Relaxed structures from a DFT study of an O vacancy holding one H in amorphous In-Ga oxide (In:Ga = 1:5)

They can include metastable forms and reference structures, such as a clean host or a free molecule. Learned potentials proposed many of the starting structures, and made any amorphous part.

A periodic cell (Ga60HIn12O107, charge +1), relaxed in r2SCAN:
180
Lattice="12.9771 0 0 0 12.9771 0 0 0 12.9771" pbc="T T T"
Ga 8.114 2.105 0.077
O 6.641 3.369 0.141
O 4.455 4.516 0.126
O 12.185 10.109 0.136
Ga 2.689 8.386 0.152
Ga 8.16 9.256 0.235
Ga 11.255 7.659 0.265
In 10.684 11.575 0.432
Ga 0.207 3.989 0.495
Ga 6.268 5.261 0.481
O 2.178 12.69 0.637
O 8.122 5.624 0.822
O 1.025 2.446 0.871
O 9.761 2.838 0.927
O 5.064 12.263 0.869
O 4.009 1.796 1.064
Ga 3.1 5.374 1.084
In 7.357 12.103 1.102
O 3.533 7.137 1.19
O 9.796 8.21 1.268
Ga 10.37 4.638 1.353
O 7.22 8.115 1.385
Ga 5.652 2.471 1.489
O 12.585 7.779 1.537
O 1.852 9.469 1.494
O 8.909 10.599 1.47
O 7.125 1.261 1.602
O 4.686 9.582 1.647
Ga 12.945 9.694 1.838
Ga 2.47 2.391 1.908
O 12.283 4.839 2.071
O 5.681 6.037 2.136
Ga 8.63 6.931 2.116
Ga 5.53 7.953 2.106
Ga 10.351 1.605 2.233
O 10.611 12.77 2.154
O 0.244 11.555 2.422
Ga 1.775 12.499 2.393
O 3.024 4.087 2.47
Ga 3.186 9.797 2.688
Ga 4.882 12.315 2.727
O 6.239 3.456 2.939
O 9.639 5.384 2.894
Ga 12.854 6.612 2.899
Ga 9.499 9.591 2.991
O 11.304 10.056 2.999
O 6.561 11.595 2.984
O 1.699 6.212 3.204
O 3.231 11.576 3.174
O 1.959 1.161 3.269
O 11.752 2.089 3.358
Ga 11.682 11.863 3.495
O 5.064 0.88 3.691
O 9.182 2.02 3.658
Ga 5.851 5.068 3.71
O 8.852 7.944 3.683
In 7.145 1.817 3.918
O 5.932 8.312 3.928
O 0.526 8.477 3.98
In 12.385 3.924 4.078
Ga 2.613 4.843 4.188
O 3.362 8.723 4.165
O 12.1 6.002 4.485
Ga 2.021 7.545 4.5
O 8.846 10.558 4.524
O 1.367 3.579 4.721
O 7.276 5.83 4.655
Ga 7.231 11.449 4.687
O 4.358 5.131 4.768
Ga 10.55 1.657 4.919
In 9.209 4.95 4.909
Ga 7.406 7.701 4.86
O 10.835 12.801 4.89
Ga 1.565 1.732 5
O 12.845 11.326 5.05
O 7.497 0.234 5.237
Ga 4.859 9.052 5.336
Ga 12.849 9.54 5.303
Ga 4.754 1.121 5.489
O 10.861 3.504 5.488
O 5.876 2.566 5.574
O 5.835 10.648 5.584
O 2.285 6.286 5.81
O 0.034 1.328 5.908
O 11.392 8.595 6.037
O 3.005 1.38 6.063
Ga 11.685 6.753 6.129
O 8.38 3.558 6.193
Ga 11.893 12.289 6.332
O 7.991 8.47 6.405
O 5.432 7.677 6.51
In 9.319 10.012 6.529
O 10.1 5.946 6.613
O 3.641 9.937 6.569
O 9.919 1.345 6.765
In 4.347 5.966 6.764
O 4.959 0.005 6.933
Ga 8.228 0.569 6.917
O 0.849 9.47 6.917
Ga 6.769 3.26 7.013
Ga 10.074 3.151 7.232
Ga 4.811 11.199 7.228
O 10.973 10.929 7.274
O 8.219 11.775 7.338
O 12.816 6.371 7.498
Ga 0.108 1.643 7.738
Ga 1.589 6.051 7.742
O 5.708 4.579 7.805
Ga 2.475 9.253 7.76
Ga 3.349 0.778 7.916
O 3.006 4.78 7.944
O 12.519 12.856 7.976
O 7.335 1.774 8.055
In 12.092 9.359 8.106
O 11.885 2.983 8.169
O 2.674 7.462 8.216
In 6.794 8.3 8.16
O 1.782 1.804 8.498
Ga 9.771 6.058 8.472
O 5.85 10.308 8.466
O 3.231 12.062 8.639
O 4.524 1.955 8.738
O 9.315 4.021 8.664
O 8.067 6.632 8.709
Ga 4.226 3.757 8.934
O 10.726 7.871 8.893
Ga 7.404 11.164 8.871
O 8.439 9.645 8.977
O 5.543 7.292 9.515
O 0.338 8.577 9.61
O 2.824 9.565 9.558
Ga 11.948 12.322 9.631
O 11.171 5.51 9.739
Ga 12.011 3.886 9.786
In 6.321 1.468 9.913
In 6.74 5.564 9.865
O 0.98 6.122 9.891
Ga 12.233 7.026 9.896
O 11.707 10.539 10.015
Ga 2.101 7.849 10.122
O 7.341 12.508 10.114
O 10.373 0.172 10.31
Ga 1.691 2.136 10.328
O 5.705 3.783 10.256
Ga 2.837 11.26 10.269
O 12.931 0.865 10.39
Ga 9.129 3.419 10.397
In 9.867 9.179 10.434
O 3.134 3.592 10.636
O 0.609 3.61 10.673
O 10.833 2.957 10.951
O 8.458 4.996 11.015
O 3.219 6.574 11.045
O 8.098 2.089 11.113
Ga 1.974 5.071 11.081
O 1.095 11.318 11.111
Ga 8.854 12.483 11.147
Ga 4.876 7.393 11.231
O 2.365 0.88 11.439
Ga 11.429 1.303 11.405
Ga 0.024 9.68 11.351
O 11.59 8.084 11.477
O 4.029 11.618 11.637
O 5.116 1.46 11.674
Ga 4.718 3.274 11.773
O 8.649 8.074 11.785
O 9.478 10.818 11.764
O 6.21 6.326 11.932
O 1.413 8.46 11.857
O 4.263 8.892 12.117
Ga 8.831 6.288 12.214
Ga 0.928 12.865 12.206
Ga 3.852 0.313 12.617
O 12.069 0.179 12.729
H 11.869 3.855 12.705
O 6.835 10.516 12.709
Ga 4.992 10.491 12.833
O 8.797 0.236 12.865
O 1.59 5.15 12.939
O 10.567 5.907 12.963

A periodic cell (Ga60HIn12O107, charge +1), relaxed in HSE06:
180
Lattice="12.9771 0 0 0 12.9771 0 0 0 12.9771" pbc="T T T"
O 10.574 5.912 0.02
Ga 8.124 2.115 0.081
O 4.473 4.484 0.124
O 12.197 10.139 0.14
O 6.679 3.385 0.152
Ga 2.682 8.387 0.152
Ga 11.255 7.663 0.303
Ga 8.148 9.257 0.253
In 10.692 11.584 0.42
Ga 0.206 3.975 0.521
Ga 6.28 5.266 0.467
O 2.177 12.699 0.637
O 8.12 5.653 0.823
O 1.007 2.434 0.91
O 9.767 2.842 0.943
O 5.066 12.262 0.851
O 4.017 1.782 1.071
Ga 3.114 5.363 1.052
In 7.358 12.104 1.086
O 3.51 7.124 1.176
O 9.799 8.212 1.294
Ga 10.385 4.633 1.378
O 7.233 8.124 1.414
Ga 5.658 2.486 1.454
O 1.856 9.463 1.51
O 8.911 10.603 1.461
O 7.112 1.256 1.586
O 12.584 7.789 1.565
O 4.693 9.569 1.639
Ga 12.952 9.709 1.834
Ga 2.477 2.38 1.902
O 12.283 4.833 2.086
O 5.68 6.043 2.117
Ga 8.642 6.932 2.131
Ga 5.548 7.96 2.12
O 10.645 12.77 2.135
Ga 10.351 1.596 2.234
O 3.027 4.082 2.439
O 0.264 11.551 2.446
Ga 1.782 12.507 2.393
Ga 3.202 9.812 2.677
Ga 4.887 12.332 2.703
O 6.236 3.438 2.929
O 9.624 5.374 2.905
Ga 12.86 6.61 2.915
Ga 9.502 9.594 2.984
O 11.302 10.064 2.983
O 6.559 11.603 2.962
O 1.704 6.206 3.207
O 3.245 11.586 3.151
O 1.977 1.162 3.275
O 11.729 2.106 3.363
Ga 11.691 11.853 3.493
O 9.165 1.97 3.649
O 5.072 0.865 3.701
Ga 5.881 5.062 3.674
O 8.857 7.951 3.692
In 7.134 1.787 3.892
O 5.932 8.294 3.944
O 0.536 8.455 4.015
In 12.392 3.912 4.097
Ga 2.634 4.83 4.14
O 3.378 8.747 4.155
O 12.096 5.98 4.479
Ga 2.057 7.553 4.46
O 8.825 10.552 4.522
O 7.284 5.833 4.643
O 1.385 3.59 4.701
O 4.379 5.094 4.723
Ga 7.207 11.44 4.666
Ga 10.532 1.657 4.913
In 9.216 4.963 4.925
Ga 7.417 7.705 4.863
O 10.859 12.807 4.881
Ga 1.595 1.745 5.004
O 12.824 11.29 5.057
O 7.482 0.215 5.234
Ga 12.871 9.513 5.344
Ga 4.859 9.038 5.352
Ga 4.771 1.113 5.495
O 10.852 3.501 5.482
O 5.91 2.541 5.566
O 5.821 10.639 5.577
O 2.37 6.322 5.779
O 0.067 1.35 5.899
O 3.031 1.399 6.066
Ga 11.715 6.707 6.142
O 11.445 8.542 6.081
O 8.394 3.578 6.2
Ga 11.872 12.25 6.326
O 7.978 8.482 6.415
O 5.428 7.659 6.521
In 9.273 10.038 6.53
O 10.104 5.949 6.619
O 3.642 9.904 6.596
O 9.893 1.346 6.744
In 4.433 5.898 6.691
Ga 8.213 0.558 6.909
O 4.946 12.965 6.931
Ga 6.792 3.242 7.003
O 0.839 9.503 6.967
Ga 10.073 3.144 7.231
Ga 4.8 11.186 7.228
O 10.952 10.889 7.254
O 12.861 6.195 7.442
O 8.215 11.775 7.365
Ga 1.648 6.052 7.591
Ga 0.102 1.636 7.721
O 5.72 4.549 7.774
Ga 2.463 9.249 7.792
Ga 3.358 0.773 7.917
O 3.049 4.797 7.894
O 12.473 12.862 7.95
O 7.327 1.76 8.05
In 12.067 9.344 8.125
O 11.873 2.967 8.163
In 6.79 8.297 8.17
O 2.584 7.463 8.262
O 1.779 1.782 8.484
Ga 9.762 6.059 8.473
O 5.851 10.307 8.458
O 3.232 12.058 8.643
O 4.527 1.954 8.748
O 9.32 4.013 8.666
O 8.051 6.618 8.697
Ga 4.235 3.761 8.904
O 10.713 7.874 8.934
Ga 7.389 11.165 8.893
O 8.412 9.645 9.014
O 5.554 7.301 9.53
O 0.287 8.596 9.646
O 2.798 9.554 9.584
Ga 11.927 12.338 9.616
O 11.154 5.518 9.729
Ga 12.01 3.905 9.755
In 6.33 1.483 9.919
In 6.746 5.591 9.902
O 0.892 6.17 10.043
Ga 12.186 7.043 10.004
O 11.696 10.565 10.015
Ga 2.034 7.827 10.139
O 7.339 12.522 10.121
O 5.698 3.815 10.238
O 10.366 0.198 10.303
Ga 1.68 2.134 10.303
Ga 2.836 11.251 10.27
O 12.925 0.864 10.356
Ga 9.142 3.442 10.404
In 9.853 9.202 10.453
O 0.606 3.605 10.634
O 3.122 3.615 10.6
O 10.846 2.975 10.945
O 8.475 5.025 11.019
O 8.1 2.117 11.113
Ga 1.942 5.072 11.087
O 3.197 6.577 11.054
O 1.103 11.335 11.115
Ga 8.858 12.509 11.145
Ga 4.844 7.4 11.223
Ga 11.443 1.321 11.379
Ga 0.027 9.713 11.352
O 2.348 0.916 11.457
O 11.55 8.106 11.522
O 4.026 11.629 11.632
O 5.106 1.489 11.662
Ga 4.681 3.293 11.725
O 8.657 8.086 11.811
O 9.489 10.853 11.759
O 6.181 6.337 11.933
O 1.397 8.488 11.875
O 4.254 8.899 12.123
Ga 8.857 6.301 12.233
Ga 0.931 12.872 12.209
Ga 3.85 0.323 12.609
O 12.072 0.19 12.698
H 11.874 3.855 12.707
O 6.834 10.516 12.715
Ga 4.991 10.496 12.823
O 8.783 0.251 12.863
O 1.598 5.107 12.945

A periodic cell (Ga60In12O108), relaxed in r2SCAN:
180
Lattice="12.9771 0 0 0 12.9771 0 0 0 12.9771" pbc="T T T"
O 11.965 2.027 0.03
Ga 8.103 2.126 0.058
O 6.595 3.389 0.087
O 4.354 4.471 0.118
Ga 2.51 8.393 0.075
Ga 0.26 3.566 0.18
Ga 8.143 9.189 0.238
Ga 11.315 7.709 0.259
O 12.066 9.648 0.376
Ga 6.174 5.298 0.456
In 10.729 11.328 0.525
O 1.465 2.321 0.589
O 2.301 12.559 0.633
O 8.037 5.672 0.743
O 5.119 12.196 0.831
O 9.633 2.885 0.863
O 3.383 7.082 0.946
O 9.703 8.195 1.041
O 4.122 1.681 1.108
Ga 2.942 5.334 1.058
In 7.361 12.107 1.084
Ga 10.287 4.611 1.194
O 7.209 8.109 1.421
Ga 5.696 2.479 1.478
O 12.192 4.527 1.471
O 1.766 9.424 1.466
O 4.67 9.523 1.538
O 8.891 10.604 1.505
O 7.145 1.281 1.648
Ga 11.014 1.66 1.554
O 12.404 7.519 1.761
Ga 2.611 2.364 1.925
O 10.78 12.836 1.966
O 5.529 6.081 2.088
Ga 8.677 6.959 2.059
Ga 5.545 7.975 2.134
Ga 12.891 9.456 2.158
Ga 1.781 12.468 2.371
O 3.025 4.079 2.479
Ga 3.17 9.798 2.576
O 0.281 11.504 2.585
O 9.781 5.524 2.729
Ga 12.677 5.918 2.656
Ga 4.901 12.301 2.685
O 6.193 3.507 2.903
O 1.565 6.138 2.953
O 11.209 10.167 3.032
O 6.565 11.541 2.967
O 11.837 2.216 3.061
Ga 9.418 9.721 3.118
O 3.26 11.543 3.137
O 1.976 1.155 3.239
Ga 11.668 11.998 3.52
O 8.912 8.01 3.629
O 5.066 0.843 3.664
O 9.058 2.698 3.731
Ga 5.815 5.118 3.663
In 7.162 1.911 3.908
O 5.989 8.307 3.925
O 3.403 8.606 3.944
O 0.602 8.871 3.933
Ga 1.885 7.564 4.147
Ga 2.6 4.929 4.152
Ga 10.619 1.929 4.355
O 12.108 5.691 4.419
O 7.37 5.819 4.43
In 9.222 4.706 4.627
O 8.803 10.6 4.66
Ga 7.168 11.466 4.709
O 10.69 0.142 4.761
O 4.378 5.126 4.76
Ga 7.487 7.651 4.791
O 1.535 3.618 4.879
Ga 1.639 1.765 4.955
O 7.511 0.273 5.164
Ga 4.812 9.001 5.245
O 12.458 11.519 5.234
Ga 4.745 1.039 5.447
Ga 12.845 9.761 5.351
O 5.766 2.546 5.522
O 2.252 6.368 5.469
O 5.761 10.622 5.537
O 10.788 3.31 5.664
O 0.108 1.665 5.946
In 12.735 4.011 5.914
Ga 11.629 6.777 5.867
O 11.517 8.595 6.021
O 2.993 1.202 6.057
O 8.187 3.593 6.15
O 10.029 5.956 6.345
O 7.925 8.386 6.388
O 3.564 9.901 6.423
O 5.316 7.666 6.478
Ga 11.305 12.538 6.462
In 4.1 6.026 6.704
In 9.158 9.948 6.707
Ga 8.038 0.466 6.933
O 5.066 12.949 6.906
Ga 6.57 3.279 6.969
O 12.858 5.837 6.988
O 0.828 9.729 6.957
O 9.814 1.017 7.109
Ga 9.626 2.845 7.095
Ga 4.73 11.161 7.161
O 7.903 11.673 7.281
O 10.745 10.994 7.389
Ga 2.44 9.13 7.594
Ga 0.251 1.574 7.794
O 5.555 4.613 7.761
Ga 3.436 0.743 7.917
O 2.861 4.692 7.863
O 7.272 1.817 7.992
Ga 1.417 5.951 7.989
O 2.621 7.331 7.965
O 12.343 12.954 8.018
O 12.443 3.22 8.075
Ga 9.56 5.825 8.147
In 6.64 8.252 8.091
In 12.113 9.523 8.142
O 9.258 3.928 8.518
O 7.949 6.553 8.547
O 5.679 10.251 8.479
O 3.345 11.982 8.531
O 1.879 1.662 8.624
O 4.57 1.966 8.697
O 10.606 8.191 8.779
Ga 4.158 3.756 8.868
Ga 7.209 11.142 8.916
O 8.255 9.63 8.953
O 0.324 8.003 9.172
O 11.036 5.607 9.365
O 2.77 9.5 9.394
O 5.413 7.272 9.489
Ga 12.26 4.163 9.656
O 0.715 5.494 9.705
Ga 12.019 12.383 9.782
In 6.387 1.538 9.908
In 6.658 5.598 9.863
Ga 11.818 7.167 9.852
O 11.995 10.557 10.039
Ga 1.9 8.063 10.149
O 7.419 12.549 10.066
O 5.666 3.793 10.218
Ga 3.067 11.175 10.171
Ga 9.175 3.527 10.327
Ga 1.747 2.107 10.445
In 9.691 9.182 10.419
O 10.487 0.293 10.463
O 0.068 0.837 10.545
O 10.938 3.201 10.631
O 3.099 3.599 10.583
O 8.429 5.08 10.912
O 2.918 6.656 10.867
O 8.172 2.175 11.062
O 0.506 3.415 11.092
Ga 1.921 5.021 11.082
O 1.452 11.289 11.063
Ga 8.923 12.535 11.148
Ga 4.665 7.376 11.172
Ga 11.529 1.617 11.313
O 2.553 0.814 11.409
O 11.347 8.047 11.395
O 4.268 11.613 11.507
O 5.196 1.472 11.659
O 8.41 8.064 11.668
Ga 0.024 10.194 11.71
O 9.546 10.845 11.71
Ga 4.748 3.277 11.768
O 1.169 8.618 11.793
O 5.973 6.303 11.882
O 4.066 8.928 11.988
Ga 8.845 6.336 12.165
Ga 1.126 12.794 12.164
O 12.4 12.014 12.375
Ga 3.98 0.278 12.595
O 6.867 10.463 12.684
O 8.681 0.262 12.829
O 10.549 5.894 12.813
Ga 5.025 10.423 12.768
O 1.47 5.095 12.88

A periodic cell (Ga60HIn12O107, net moment 1 μB), relaxed in r2SCAN:
180
Lattice="12.9771 0 0 0 12.9771 0 0 0 12.9771" pbc="T T T"
Ga 2.68 8.351 0.112
Ga 8.296 9.313 0.126
O 12.279 10.238 0.055
O 11.201 5.456 0.18
Ga 11.375 7.311 0.233
O 4.242 4.207 0.28
In 10.7 11.609 0.439
Ga 12.618 4.236 0.511
O 9.437 2.662 0.729
O 8.426 5.627 0.741
Ga 4.903 5.843 0.654
O 2.167 12.594 0.66
O 5.013 12.185 0.802
O 3.255 6.761 0.857
O 9.93 8.133 0.992
In 7.304 12.067 1.12
O 4 1.642 1.156
Ga 9.846 4.459 1.23
O 7.414 8.114 1.343
Ga 5.559 2.64 1.427
Ga 2.161 5.341 1.45
O 12.646 7.812 1.549
O 1.907 9.381 1.51
O 8.944 10.604 1.479
O 6.973 1.219 1.636
O 4.684 9.439 1.595
Ga 12.944 9.72 1.743
Ga 2.441 2.384 1.884
O 11.352 3.504 1.957
Ga 8.858 6.973 2.033
O 0.353 5.04 2.116
O 10.674 12.873 2.099
Ga 10.551 1.783 2.197
O 5.527 6.354 2.311
Ga 5.882 8.227 2.289
O 0.259 11.543 2.377
Ga 1.78 12.489 2.44
O 2.99 4.049 2.577
Ga 4.844 12.421 2.644
Ga 3.244 9.785 2.687
O 6.263 3.58 2.861
O 9.633 5.421 2.881
Ga 0.11 6.767 3.003
Ga 9.531 9.716 3.031
O 11.333 10.114 2.972
O 6.45 11.527 2.962
O 3.257 11.562 3.151
O 1.912 1.151 3.291
O 2.028 6.359 3.293
Ga 11.72 11.961 3.475
O 11.982 1.724 3.636
O 9.279 2.081 3.609
O 9.031 8.015 3.608
O 5.053 0.905 3.672
Ga 5.868 5.149 3.718
In 7.19 1.845 3.762
In 12.363 3.847 3.827
O 6.217 8.574 4.044
O 0.678 8.447 4.05
O 3.556 8.759 4.186
Ga 2.625 4.805 4.317
O 12.182 5.963 4.391
O 8.786 10.622 4.489
O 7.329 5.896 4.625
Ga 2.223 7.619 4.638
Ga 7.17 11.506 4.653
O 1.293 3.591 4.796
In 9.258 4.872 4.831
O 4.403 5.108 4.831
Ga 7.645 7.726 4.843
Ga 10.584 1.573 4.92
Ga 1.437 1.734 5.029
O 12.956 11.348 4.993
O 10.792 12.668 4.956
O 7.529 0.283 5.139
Ga 12.875 9.566 5.275
Ga 4.721 1.177 5.436
O 10.896 3.491 5.423
Ga 4.986 9.129 5.415
O 5.897 2.584 5.452
O 5.873 10.738 5.686
O 2.333 6.282 5.879
O 2.975 1.445 6.022
Ga 11.753 6.705 6.029
O 11.455 8.556 5.96
O 0.071 1.133 6.098
O 8.398 3.559 6.162
Ga 12.045 12.307 6.326
O 8.1 8.534 6.391
O 10.155 5.927 6.523
In 9.356 10.133 6.456
O 5.46 7.71 6.554
O 3.662 9.965 6.583
O 9.926 1.345 6.746
Ga 8.241 0.585 6.831
In 4.38 5.984 6.786
O 4.933 0.058 6.884
Ga 6.768 3.212 6.907
O 0.865 9.478 6.901
Ga 10.085 3.161 7.182
O 11.056 10.897 7.181
Ga 4.77 11.269 7.285
O 8.23 11.801 7.295
O 12.839 6.396 7.462
O 5.774 4.578 7.693
Ga 2.478 9.263 7.74
Ga 1.599 6.054 7.792
Ga 3.334 0.835 7.85
Ga 0.06 1.505 7.949
O 7.302 1.741 7.964
O 3.041 4.803 7.969
O 11.825 2.914 8.14
In 6.868 8.354 8.12
In 12.073 9.324 8.058
O 12.598 12.668 8.09
O 2.708 7.483 8.211
Ga 9.825 6.062 8.367
O 1.805 1.778 8.531
O 8.123 6.665 8.499
O 5.845 10.325 8.476
O 9.269 4.036 8.639
O 3.275 12.098 8.601
O 4.548 1.988 8.654
Ga 7.421 11.169 8.817
O 10.726 7.844 8.858
Ga 4.113 3.723 9.014
O 8.46 9.664 8.965
In 6.801 5.411 9.395
O 5.707 7.236 9.511
O 2.798 9.591 9.541
O 0.32 8.571 9.575
Ga 11.936 3.845 9.726
O 11.163 5.493 9.654
In 6.311 1.415 9.83
O 1.002 6.15 9.836
Ga 12.237 6.986 9.841
Ga 12.094 12.224 9.796
O 11.608 10.431 10.037
Ga 2.075 7.858 10.096
O 7.362 12.467 10.085
O 12.844 1.054 10.246
O 5.624 3.885 10.194
Ga 2.775 11.297 10.197
Ga 1.649 2.155 10.356
Ga 9.044 3.5 10.42
In 9.825 9.031 10.429
O 10.45 0.051 10.468
O 0.591 3.668 10.477
O 3.102 3.556 10.665
O 8.239 5.09 10.914
O 0.929 11.434 10.904
O 8.045 2.067 10.956
O 10.757 3.032 10.969
O 3.226 6.563 10.951
Ga 1.934 5.03 11.053
Ga 4.845 7.431 11.076
Ga 8.861 12.348 11.132
Ga 12.903 9.611 11.304
Ga 11.432 1.391 11.415
O 5.01 1.398 11.523
O 11.604 7.949 11.475
O 2.236 0.93 11.558
O 3.912 11.597 11.611
O 8.379 8.06 11.658
Ga 4.908 3.267 11.801
O 1.407 8.516 11.816
O 9.441 10.659 11.833
O 4.232 8.866 12.082
Ga 7.851 6.367 12.179
O 5.953 6.465 12.246
Ga 0.922 12.772 12.279
Ga 3.826 0.321 12.597
O 12.114 0.199 12.686
O 6.812 10.475 12.733
O 8.629 0.121 12.8
H 12.648 2.826 12.784
O 1.296 5.048 12.781
Ga 4.971 10.477 12.768
Ga 7.93 1.95 12.931
O 6.518 3.172 12.915

A periodic cell (Ga60HIn12O107, net moment 1 μB), relaxed in HSE06:
180
Lattice="12.9771 0 0 0 12.9771 0 0 0 12.9771" pbc="T T T"
Ga 2.669 8.347 0.107
O 12.278 10.225 0.056
O 4.158 4.283 0.188
O 11.201 5.479 0.203
Ga 8.292 9.315 0.153
Ga 11.375 7.334 0.251
Ga 12.607 4.248 0.511
In 10.722 11.591 0.45
Ga 4.895 5.855 0.638
O 2.151 12.646 0.634
O 9.421 2.681 0.738
O 8.44 5.649 0.732
O 5.016 12.194 0.818
O 3.244 6.77 0.866
O 9.932 8.145 1.022
O 4.003 1.667 1.13
In 7.3 12.068 1.133
Ga 9.841 4.474 1.239
Ga 2.182 5.305 1.39
O 7.419 8.123 1.371
Ga 5.586 2.557 1.487
O 1.915 9.382 1.51
O 8.941 10.615 1.482
O 12.648 7.816 1.569
O 4.697 9.441 1.609
O 6.984 1.208 1.682
Ga 12.953 9.719 1.737
Ga 2.438 2.378 1.859
O 11.343 3.519 1.957
Ga 8.859 6.979 2.043
O 0.381 5.03 2.102
O 10.691 12.882 2.081
Ga 10.548 1.792 2.195
O 5.532 6.345 2.296
Ga 5.882 8.22 2.302
O 0.272 11.531 2.385
Ga 1.784 12.49 2.406
O 3.003 4.04 2.543
Ga 3.25 9.78 2.686
Ga 4.846 12.408 2.657
O 6.268 3.557 2.886
O 9.595 5.416 2.893
O 11.321 10.131 2.934
Ga 0.141 6.75 2.996
Ga 9.53 9.716 3.029
O 6.453 11.526 2.969
O 3.251 11.56 3.127
O 1.919 1.147 3.266
O 2.041 6.346 3.294
Ga 11.721 11.952 3.458
O 11.968 1.746 3.622
O 9.275 2.061 3.607
O 9.029 8.023 3.619
O 5.05 0.898 3.675
Ga 5.888 5.147 3.699
In 7.206 1.836 3.795
In 12.369 3.843 3.819
O 0.701 8.427 4.078
O 6.209 8.55 4.059
O 3.563 8.769 4.191
Ga 2.644 4.792 4.274
O 12.186 5.946 4.365
O 8.784 10.617 4.497
O 7.331 5.902 4.629
Ga 2.253 7.603 4.627
Ga 7.164 11.493 4.657
O 1.313 3.586 4.76
In 9.261 4.89 4.847
O 4.418 5.077 4.804
Ga 10.582 1.579 4.907
Ga 7.651 7.73 4.853
O 10.803 12.676 4.933
Ga 1.477 1.735 5.001
O 12.933 11.318 4.988
O 7.526 0.264 5.156
Ga 12.91 9.545 5.306
Ga 4.731 1.17 5.441
O 10.891 3.497 5.413
Ga 4.987 9.114 5.434
O 5.922 2.556 5.469
O 5.872 10.725 5.689
O 2.388 6.288 5.878
O 0.109 1.121 6.046
O 2.993 1.451 6.021
Ga 11.78 6.676 6.016
O 11.504 8.523 5.981
O 8.403 3.572 6.161
Ga 12.026 12.286 6.297
O 8.096 8.547 6.401
O 10.165 5.936 6.521
In 9.338 10.146 6.463
O 5.455 7.692 6.573
O 3.668 9.946 6.601
O 9.913 1.352 6.723
In 4.414 5.94 6.744
Ga 8.24 0.579 6.842
O 4.919 0.04 6.879
Ga 6.786 3.207 6.916
O 0.867 9.524 6.943
Ga 10.086 3.162 7.169
O 11.055 10.864 7.171
Ga 4.767 11.256 7.295
O 8.25 11.802 7.328
O 12.867 6.318 7.42
O 5.797 4.571 7.695
Ga 1.623 6.048 7.765
Ga 2.479 9.263 7.764
Ga 3.343 0.818 7.853
Ga 0.067 1.532 7.864
O 7.303 1.736 7.974
O 3.072 4.813 7.961
O 12.475 12.747 8.045
O 11.83 2.914 8.12
In 6.876 8.348 8.131
In 12.071 9.307 8.065
O 2.666 7.488 8.231
Ga 9.831 6.076 8.364
O 1.786 1.739 8.514
O 8.118 6.647 8.485
O 5.861 10.316 8.466
O 9.294 4.032 8.635
O 3.293 12.084 8.615
O 4.546 1.984 8.656
Ga 7.42 11.163 8.836
O 10.727 7.855 8.886
Ga 4.11 3.719 9.02
O 8.451 9.66 9.008
In 6.785 5.423 9.403
O 5.735 7.254 9.54
O 11.166 5.503 9.646
O 0.299 8.582 9.598
O 2.815 9.572 9.559
Ga 11.924 3.849 9.703
Ga 11.919 12.29 9.717
In 6.303 1.421 9.837
O 0.977 6.151 9.856
Ga 12.222 7 9.909
O 11.63 10.489 10.034
Ga 2.057 7.843 10.1
O 7.341 12.473 10.087
O 5.599 3.908 10.206
Ga 2.815 11.272 10.222
O 12.83 0.962 10.286
Ga 1.648 2.146 10.329
Ga 9.043 3.515 10.412
O 10.364 0.116 10.462
O 0.569 3.635 10.456
In 9.841 9.057 10.456
O 3.069 3.548 10.627
O 10.753 3.027 10.95
O 8.228 5.105 10.907
O 3.224 6.564 10.944
O 8.006 2.12 10.968
Ga 1.922 5.019 11.037
O 1.039 11.356 10.986
Ga 4.833 7.44 11.082
Ga 8.818 12.363 11.161
Ga 12.963 9.675 11.296
Ga 11.431 1.396 11.431
O 2.245 0.919 11.515
O 5.007 1.415 11.518
O 11.578 7.964 11.492
O 3.97 11.607 11.611
O 8.406 8.08 11.685
Ga 4.899 3.273 11.821
O 1.391 8.485 11.823
O 9.454 10.699 11.841
O 4.226 8.872 12.1
Ga 7.855 6.385 12.175
Ga 0.912 12.779 12.221
O 5.961 6.5 12.257
Ga 3.824 0.323 12.584
O 12.097 0.177 12.677
O 8.556 0.152 12.802
H 12.611 2.828 12.783
O 1.272 5.038 12.754
Ga 4.981 10.479 12.782
O 6.819 10.479 12.752
Ga 7.915 1.979 12.933
O 6.472 3.167 12.968
